Relaxed structures from a DFT study of the aqueous equilibrium [WO2(H2PO4)(OH)(H2O)2] + H3PO4 ⇌ [WO(H2PO4)2(OH)2(H2O)] + H2O; ligand, in any protonation state: phosphate

They can include metastable forms and fragments. Learned potentials proposed many of the starting structures.

A dissolved species (8 H, 12 O, 2 P and 1 W atoms, singlet), relaxed in B3LYP-D4 in a continuum of water:
23
pbc="F F F"
W -0.733 -1.557 0.515
O 0.971 -0.82 1.198
P 2.244 0.059 1.129
O 1.886 1.488 1.658
O 2.44 0.179 -0.46
O 3.417 -0.491 1.833
O -0.24 2.594 0.684
P -1.344 1.765 0.125
O -1.355 0.328 0.699
O -1.351 1.64 -1.443
O -2.768 2.402 0.363
O 0.101 -0.63 -1.542
O 0.218 -3.085 -0.055
O -1.366 -2.194 1.961
O -2.226 -1.862 -0.598
H 1.055 1.925 1.266
H 3.19 0.722 -0.759
H -0.825 0.855 -1.749
H -2.898 2.814 1.235
H 1.038 -0.341 -1.437
H 0.069 -1.229 -2.307
H 0.805 -3.078 -0.831
H -2.327 -1.482 -1.486

A dissolved species (8 H, 12 O, 2 P and 1 W atoms, singlet), relaxed in B3LYP-D4 in a continuum of water:
23
pbc="F F F"
W -0.578 -1.901 -0.416
O -1.088 -0.303 0.887
P -0.703 0.921 1.691
O 0.748 0.555 2.256
O -1.662 1.073 2.941
O -0.718 2.227 0.966
O -0.661 2.212 -1.555
P 0.066 0.988 -2.15
O 1.571 1.014 -1.741
O -0.556 -0.334 -1.768
O -0.044 1.113 -3.701
O 1.621 -0.892 0.055
O -0.206 -2.851 1.205
O -2.205 -2.373 -0.754
O 0.387 -2.918 -1.436
H 1.219 1.273 2.714
H -1.741 0.285 3.509
H -0.688 2.26 -0.513
H 1.793 0.306 -1.059
H 0.19 1.972 -4.099
H 1.643 -0.471 0.942
H 2.327 -1.56 0.037
H -0.716 -2.596 1.991

A dissolved species (8 H, 12 O, 2 P and 1 W atoms, singlet), relaxed in B3LYP-D4 in a continuum of water:
23
pbc="F F F"
W -1.129 -0.915 -0.609
O -1.687 0.911 -0.659
P -1.203 2.41 -0.452
O -0.136 2.638 -1.594
O -2.302 3.382 -0.531
O -0.481 2.452 0.936
O -0.511 -0.722 1.187
P 0.908 -0.61 1.943
O 1.471 0.732 1.552
O 1.659 -1.856 1.582
O 0.545 -0.674 3.485
O 0.178 -2.565 -0.434
O -0.993 -1.212 -2.449
O -2.615 -1.692 -0.331
O 0.973 0.178 -1.084
H 0.283 1.826 1.139
H -0.208 -1.105 -3.014
H 1.472 0.459 -0.279
H 0.206 0.156 3.863
H 1.595 -0.308 -1.65
H 0.487 1.878 -1.679
H 0.869 -2.46 0.312
H 0.617 -2.901 -1.235

A dissolved species with 12 outer waters (32 H, 24 O, 2 P and 1 W atoms, singlet), relaxed in B3LYP-D4 in a continuum of water:
59
pbc="F F F"
W -0.373 -2.731 -0.472
O -1.789 -1.583 0.593
P -2.182 -0.275 1.263
O -0.88 0.247 1.986
O -3.272 -0.562 2.352
O -2.734 0.77 0.321
O -1.719 1.08 -2.001
P -0.568 0.112 -2.389
O 0.773 0.632 -1.732
O -0.831 -1.296 -1.893
O -0.421 0.135 -3.907
O 0.944 -0.879 0.317
O 0.048 -3.474 1.212
O -1.516 -3.89 -1.066
O 1.095 -3.167 -1.321
H -0.765 1.306 2.105
H -3.022 -1.272 3.042
H -2.109 0.977 -1.053
H 0.984 0.1 -0.88
H -0.262 1.072 -4.451
H 0.476 -0.39 1.033
H 1.871 -1.087 0.647
H 0.017 -2.935 2.056
O 3.403 -1.437 1.06
H 3.665 -1.832 0.178
H 3.938 -0.635 1.158
O 3.738 -2.427 -1.397
H 3.693 -1.626 -1.97
H 2.815 -2.774 -1.42
O -2.567 -2.386 4.057
H -1.583 -2.37 4.01
H -2.786 -2.154 4.972
O -3.139 3.282 1.407
H -3.217 3.945 0.704
H -3.112 2.415 0.943
O 1.845 3.061 -3.365
H 1.615 3.865 -2.873
H 1.7 2.339 -2.729
O -0.578 2.702 2.187
H -0.025 2.905 1.388
H -1.474 3.064 1.971
O 2.757 -2.481 3.56
H 3.309 -2.015 4.206
H 3.063 -2.16 2.68
O 3.324 -0.17 -2.989
H 2.469 0.14 -2.639
H 3.933 0.569 -2.838
O 0.826 3.128 -0.095
H 0.725 2.324 -0.637
H 1.783 3.22 0.03
O 0.092 -2.033 3.447
H -0.044 -1.121 3.128
H 1.066 -2.132 3.613
O 0.022 2.212 -5.124
H -0.759 2.789 -5.149
H 0.684 2.664 -4.528
O -5.308 0.58 -0.748
H -4.407 0.624 -0.363
H -5.228 1.037 -1.599

A dissolved species with 12 outer waters (32 H, 24 O, 2 P and 1 W atoms, singlet), relaxed in B3LYP-D4 in a continuum of water:
59
pbc="F F F"
W -0.331 -0.476 -1.113
O -0.943 0.463 0.664
P -0.642 1.407 1.82
O 0.85 1.058 2.237
O -1.573 1.035 3.037
O -0.812 2.866 1.528
O 0.045 3.808 -0.661
P 0.617 2.789 -1.676
O 2.101 2.421 -1.328
O -0.205 1.512 -1.698
O 0.613 3.545 -3.014
O 1.734 0.105 -0.163
O -0.196 -2.041 -0.06
O -1.942 -0.644 -1.729
O 0.683 -0.986 -2.454
H 1.257 1.621 2.997
H -1.557 0.05 3.297
H -0.304 3.428 0.242
H 2.159 1.523 -0.875
H 1.108 3.09 -3.84
H 1.657 0.38 0.778
H 2.445 -0.616 -0.212
H -1.032 -2.327 0.438
O 2.594 -2.957 -2.553
H 3.148 -2.858 -3.342
H 1.896 -2.267 -2.641
O -2.368 -2.708 1.262
H -3.068 -2.125 0.872
H -2.182 -2.337 2.155
O -4.083 -0.978 0.032
H -3.432 -0.777 -0.675
H -4.836 -1.382 -0.425
O 1.018 -1.848 2.547
H 0.746 -1.97 1.613
H 1.217 -0.896 2.598
O 1.71 2.462 -4.965
H 1.306 1.552 -5.002
H 2.659 2.328 -4.813
O 0.372 0.143 -4.917
H 0.504 -0.34 -4.066
H 0.461 -0.516 -5.621
O 1.745 2.468 4.173
H 2.377 1.984 4.726
H 0.916 2.541 4.714
O -1.812 1.909 -4.679
H -1.411 2.612 -4.145
H -1.089 1.254 -4.784
O -0.722 2.584 5.316
H -1.153 2.027 4.636
H -0.843 2.102 6.149
O -1.449 -1.503 3.575
H -1.572 -1.797 4.491
H -0.509 -1.724 3.323
O 3.523 -1.782 -0.285
H 4.42 -1.437 -0.409
H 3.305 -2.263 -1.124
O -2.847 -5.425 1.111
H -2.715 -4.452 1.199
H -3.557 -5.634 1.736

A dissolved species with 12 outer waters (32 H, 24 O, 2 P and 1 W atoms, singlet), relaxed in B3LYP-D4 in a continuum of water:
59
pbc="F F F"
W -1.58 -2.56 0.179
O 0.037 -1.774 1.097
P 1.24 -0.827 1.182
O 0.806 0.494 1.915
O 1.567 -0.465 -0.316
O 2.402 -1.432 1.903
O -1.213 1.545 0.728
P -2.493 0.793 0.456
O -2.349 -0.725 0.547
O -3.082 1.18 -0.951
O -3.626 1.119 1.481
O -0.592 -1.485 -1.56
O -0.504 -3.982 -0.346
O -2.278 -3.29 1.571
O -2.947 -2.808 -1.047
H -0.009 0.938 1.494
H 2.146 0.364 -0.498
H -2.453 1.551 -1.663
H -3.844 2.113 1.613
H 0.222 -0.978 -1.359
H -0.992 -1.131 -2.398
H 0.367 -3.896 -0.873
H -3.359 -2.118 -1.687
O 4.624 0.05 2.555
H 4.8 -0.06 3.501
H 3.852 -0.534 2.366
O -4.089 3.616 1.878
H -3.162 3.966 1.813
H -4.576 4.028 1.147
O 3.6 -3.405 0.364
H 4.436 -3.055 0.021
H 3.241 -2.692 0.94
O 2.889 1.678 -0.733
H 3.717 1.629 -1.236
H 3.122 1.982 0.191
O -1.589 -0.428 -3.806
H -1.156 -0.603 -4.655
H -1.491 0.539 -3.623
O 1.745 -3.764 -1.59
H 1.709 -2.941 -2.101
H 2.444 -3.612 -0.9
O -3.958 -1.021 -2.576
H -3.912 -0.244 -1.984
H -3.216 -0.861 -3.204
O 3.172 2.283 1.854
H 3.776 1.567 2.171
H 2.286 1.922 2.043
O 0.371 2.85 -1.155
H 1.277 2.478 -1.139
H -0.112 2.377 -0.442
O -1.536 2.09 -2.818
H -1.907 2.856 -3.283
H -0.726 2.417 -2.328
O 1.893 -3.462 3.751
H 2.731 -3.623 4.207
H 2.091 -2.738 3.117
O -1.428 4.124 1.747
H -1.271 3.227 1.374
H -1.115 4.736 1.063

A dissolved species with 12 outer waters (32 H, 24 O, 2 P and 1 W atoms, singlet), relaxed in B3LYP-D4 in a continuum of water:
59
pbc="F F F"
W -0.589 -1.43 0.938
O 0.929 -0.788 2.052
P 2.253 -0.017 2.257
O 1.914 1.482 2.571
O 2.94 -0.077 0.841
O 3.084 -0.579 3.359
O 0.442 2.627 0.79
P -0.725 1.912 0.177
O -0.989 0.517 0.775
O -0.493 1.79 -1.365
O -2.087 2.656 0.422
O 0.897 -0.959 -0.711
O 0.195 -3.151 0.866
O -1.669 -1.781 2.231
O -1.726 -1.689 -0.519
H 1.341 1.952 1.874
H 3.915 0.262 0.768
H -1.052 1.086 -1.852
H -2.115 3.655 0.167
H 1.79 -0.696 -0.403
H 0.987 -1.616 -1.456
H 0.9 -3.35 0.227
H -1.768 -1.079 -1.339
O -4.435 -1.053 1.686
H -3.525 -1.33 1.906
H -4.822 -1.822 1.239
O -4.488 1.164 0.005
H -3.674 1.675 0.183
H -4.434 0.374 0.593
O 5.77 0.015 3.319
H 6.279 -0.799 3.451
H 4.824 -0.251 3.418
O -4.436 0.5 -2.618
H -4.503 0.76 -1.659
H -4.684 1.293 -3.116
O -1.837 -0.074 -2.505
H -1.412 -0.44 -3.327
H -2.794 0.145 -2.688
O -0.493 -1.193 -4.541
H 0.083 -0.569 -5.009
H 0.113 -1.741 -3.987
O 0.546 5.357 0.465
H 0.617 4.38 0.579
H 1.145 5.572 -0.266
O -2.086 5.148 -0.14
H -2.254 5.316 -1.08
H -1.125 5.359 0.003
O -1.251 -4.128 -1.863
H -1.569 -3.361 -1.342
H -1.914 -4.252 -2.559
O 5.351 0.745 0.745
H 5.66 0.477 1.651
H 5.889 0.232 0.121
O 0.897 -2.718 -2.71
H 0.174 -3.351 -2.454
H 1.681 -3.255 -2.9
O 2.453 -3.172 4.137
H 3.173 -3.469 4.713
H 2.705 -2.257 3.878
